Relaxed surfaces of Ge5SeTe4 (R3m)

Miller indices refer to the conventional cell with roughly a = 4.1 Å, c = 52.6 Å. A slab's termination, or an adsorbate's site, needn't be the most stable one. Unless it was free, the lattice is the bulk crystal's, which may come from another functional.

A (1 0 -1 10) slab (20 Ge, 4 Se and 16 Te atoms), relaxed in r2SCAN+rVV10 with the first 20 atoms held:
40
Lattice="4.1257 0 0 0 21.4149 0 0 0 23.5002" pbc="T T F"
Ge 2.063 1.982 10.099
Ge 2.063 19.057 10.137
Ge 2.063 10.372 10.217
Ge 2.063 14.715 10.177
Ge 2.063 6.014 10.267
Te 0 16.606 10.344
Te 0 20.948 10.305
Se 0 3.667 10.404
Te 0 7.91 10.431
Te 0 12.264 10.384
Ge 0 3.969 13.069
Ge 0 16.702 13.146
Ge 0 21.044 13.107
Ge 0 8.001 13.237
Ge 0 12.359 13.186
Te 2.063 1.521 13.274
Te 2.063 18.593 13.314
Se 2.063 5.655 13.374
Te 2.063 9.897 13.401
Te 2.063 14.251 13.353
Te 2.063 18.775 7.329
Te 2.063 10.066 7.399
Te 2.063 14.399 7.365
Se 2.063 1.56 7.5
Te 2.063 5.744 7.474
Ge 0 16.945 7.546
Ge 0 21.374 7.541
Ge 0 12.574 7.589
Ge 0 8.246 7.651
Ge 0 3.932 7.761
Ge 2.063 6.092 15.912
Se 0 7.69 15.885
Ge 2.063 1.818 16.011
Te 0 3.623 16.047
Ge 2.063 18.926 16.047
Ge 2.063 10.196 16.142
Te 0 12.022 16.138
Ge 2.063 14.588 16.086
Te 0 16.404 16.107
Te 0 20.736 16.076

A (11-20) slab (25 Ge, 5 Se and 20 Te atoms), relaxed in r2SCAN+rVV10:
50
Lattice="7.146 0 0 2.382 17.7974 0 0 0 22.5115" pbc="T T F"
Te 7.031 4.739 7.143
Te 4.649 8.397 7.101
Te 2.301 11.992 7.107
Te 7.084 15.606 7.126
Ge 2.508 6.896 7.29
Ge 7.304 10.489 7.281
Ge 4.965 14.109 7.283
Ge 0.168 0.023 7.434
Se 2.202 1.295 7.427
Ge 4.909 3.178 7.382
Ge 5.928 6.824 9.022
Ge 3.568 10.41 9.01
Ge 8.341 14.002 9.023
Ge 1.139 3.273 9.104
Te 3.455 4.93 9.145
Te 8.236 8.529 9.132
Te 5.878 12.122 9.121
Ge 5.954 17.65 9.109
Se 5.793 1.464 9.16
Te 3.505 15.72 9.151
Se 2.343 1.128 11.256
Ge 4.914 3.268 11.256
Te 7.002 4.842 11.256
Ge 2.558 6.885 11.256
Te 4.705 8.367 11.256
Ge 7.326 10.523 11.256
Te 2.338 11.978 11.256
Ge 4.968 14.099 11.256
Te 7.118 15.565 11.256
Ge 2.721 17.623 11.256
Se 5.793 1.464 13.351
Ge 1.139 3.273 13.408
Te 3.455 4.93 13.366
Te 8.236 8.529 13.379
Te 5.878 12.122 13.39
Te 3.505 15.72 13.36
Ge 5.954 17.65 13.402
Ge 5.928 6.824 13.489
Ge 3.568 10.41 13.502
Ge 8.341 14.002 13.489
Ge 0.168 0.023 15.077
Se 2.202 1.295 15.084
Ge 4.909 3.178 15.13
Ge 2.508 6.896 15.222
Ge 7.304 10.489 15.231
Ge 4.965 14.109 15.228
Te 7.031 4.739 15.369
Te 4.649 8.397 15.411
Te 2.301 11.992 15.404
Te 7.084 15.606 15.386

A (10-17) slab (40 Ge, 8 Se and 32 Te atoms), relaxed in r2SCAN+rVV10 with the first 28 atoms held:
80
Lattice="8.2515 0 0 -2.0629 19.6533 0 0 0 27.2024" pbc="T T F"
Te 0 7.32 11.589
Te 4.126 7.32 11.589
Ge 2.063 9.786 11.749
Ge 6.189 9.786 11.749
Te 0 11.631 12.2
Te 4.126 11.631 12.2
Ge 2.063 14.085 12.366
Ge 6.189 14.085 12.366
Te 0 15.929 12.817
Te 4.126 15.929 12.817
Ge 2.063 18.383 12.983
Ge 6.189 18.383 12.983
Te 2.063 0.574 13.434
Te 6.189 0.574 13.434
Ge 0 3.025 13.601
Ge 4.126 3.025 13.601
Se 2.063 4.646 14.157
Se 6.189 4.646 14.157
Ge 0 6.986 14.376
Ge 4.126 6.986 14.376
Te 2.063 8.836 14.825
Te 6.189 8.836 14.825
Ge 0 11.302 14.985
Ge 4.126 11.302 14.985
Te 2.063 13.147 15.436
Te 6.189 13.147 15.436
Ge 0 15.601 15.601
Ge 4.126 15.601 15.601
Ge 6.191 19.613 7.482
Se 1.913 1.502 7.792
Se 6.343 1.504 7.792
Ge 0 3.541 8.184
Ge 4.126 3.82 8.216
Te 2.06 5.63 8.345
Te 6.187 5.63 8.346
Ge 0.002 8.035 8.902
Ge 4.125 7.988 8.864
Te 2.077 9.88 8.954
Te 6.175 9.885 8.952
Ge -0.009 12.329 9.483
Ge 4.136 12.328 9.487
Te 2.061 14.181 9.536
Te 6.191 14.171 9.545
Ge 0.056 16.635 10.076
Ge 4.07 16.637 10.075
Te 2.063 18.505 10.133
Te 6.188 18.493 10.152
Ge 2.056 1.357 10.295
Ge 6.197 1.358 10.295
Se 4.126 3.02 10.675
Se 0.001 3.055 10.746
Ge 2.042 5.422 11.088
Ge 6.21 5.422 11.087
Te 2.063 17.493 15.955
Te 6.188 17.477 15.954
Ge 2.103 0.248 16.367
Ge 6.148 0.248 16.366
Te 0 2.137 16.564
Te 4.125 2.151 16.552
Ge 1.928 4.559 16.865
Ge 6.323 4.56 16.865
Se 4.126 6.092 17.142
Se 0 6.219 17.061
Ge 2.062 8.741 17.603
Ge 6.19 8.739 17.604
Te -0.001 10.529 17.9
Te 4.127 10.532 17.893
Ge 2.063 13.098 18.194
Ge 6.189 13.103 18.192
Te 0.004 14.901 18.498
Te 4.123 14.901 18.498
Ge 2.063 17.404 18.733
Ge 6.188 17.391 18.741
Te -0.005 19.186 19.226
Te 4.13 19.186 19.226
Ge 0.001 1.921 19.269
Ge 4.127 2.087 19.361
Ge 4.126 5.714 19.572
Te 2.048 3.856 19.816
Te 6.205 3.857 19.816

A (10-14) slab (15 Ge, 3 Se and 12 Te atoms), relaxed in r2SCAN+rVV10 with the first 10 atoms held:
30
Lattice="4.1257 0 0 0 18.424 0 0 0 24.0239" pbc="T T F"
Ge 2.063 5.127 10.581
Te 2.063 14.186 10.622
Ge 0 16.57 11.217
Te 0 6.864 11.349
Ge 2.063 9.251 11.943
Se 2.063 18.067 12.049
Ge 0 1.909 12.676
Te 0 10.987 12.712
Ge 2.063 13.374 13.306
Te 2.063 3.651 13.442
Te 0 13.335 7.164
Ge 0 3.967 7.382
Te 2.063 5.757 7.8
Ge 2.063 15.093 7.933
Ge 0 8.119 8.885
Se 0 17.235 8.852
Te 2.063 9.979 9.271
Ge 2.063 0.587 9.494
Ge 0 12.451 9.72
Te 0 2.726 9.855
Te 0 15.041 14.126
Ge 0 6.081 14.467
Ge 2.063 17.674 14.648
Se 0 0.736 15.113
Te 2.063 7.934 15.124
Ge 0 9.977 15.222
Ge 2.063 3.099 16.164
Te 2.063 11.998 16.259
Ge 0 13.82 16.59
Te 0 4.808 16.883
